Relaxed crystal structures

TiOsBe2 (Fm-3m), relaxed in r2SCAN:
{"group": "Fm-3m", "cell": {"a": 5.668}, "sites": [["Ti", "4a", 0, 0, 0], ["Os", "4b", 0.5, 0.5, 0.5], ["Be", "8c", 0.25, 0.25, 0.25]]}

Ti2MoTl (P4/mmm), relaxed in r2SCAN:
{"group": "P4/mmm", "cell": {"a": 3.314, "c": 6.424}, "sites": [["Ti", "2g", 0, 0, 0.2174], ["Mo", "1c", 0.5, 0.5, 0], ["Tl", "1d", 0.5, 0.5, 0.5]]}

Ti3Bi (Cmcm), relaxed in r2SCAN:
{"group": "Cmcm", "cell": {"a": 6.219, "b": 10.07, "c": 4.807}, "sites": [["Ti", "4c", 0, 0.1387, 0.25], ["Ti", "8g", 0.2445, 0.9113, 0.25], ["Bi", "4c", 0, 0.6635, 0.25]]}

Ti3Bi (P63/mmc), no spin, relaxed in r2SCAN:
{"group": "P6_3/mmc", "cell": {"a": 5.951, "c": 4.83}, "sites": [["Ti", "6h", 0.8406, 0.6812, 0.25], ["Bi", "2c", "1/3", "2/3", 0.25]]}

Ti5SiSb2 (I4/mcm), relaxed in r2SCAN:
{"group": "I4/mcm", "cell": {"a": 10.409, "c": 5.1}, "sites": [["Ti", "4b", 0, 0.5, 0.25], ["Ti", "16k", 0.073, 0.2088, 0], ["Si", "4a", 0, 0, 0.25], ["Sb", "8h", 0.1638, 0.6638, 0]]}

Ti3Sb (I4/mcm), relaxed in r2SCAN:
{"group": "I4/mcm", "cell": {"a": 10.545, "c": 5.236}, "sites": [["Ti", "4a", 0, 0, 0.25], ["Ti", "4b", 0, 0.5, 0.25], ["Ti", "16k", 0.0761, 0.2161, 0], ["Sb", "8h", 0.1623, 0.6623, 0]]}
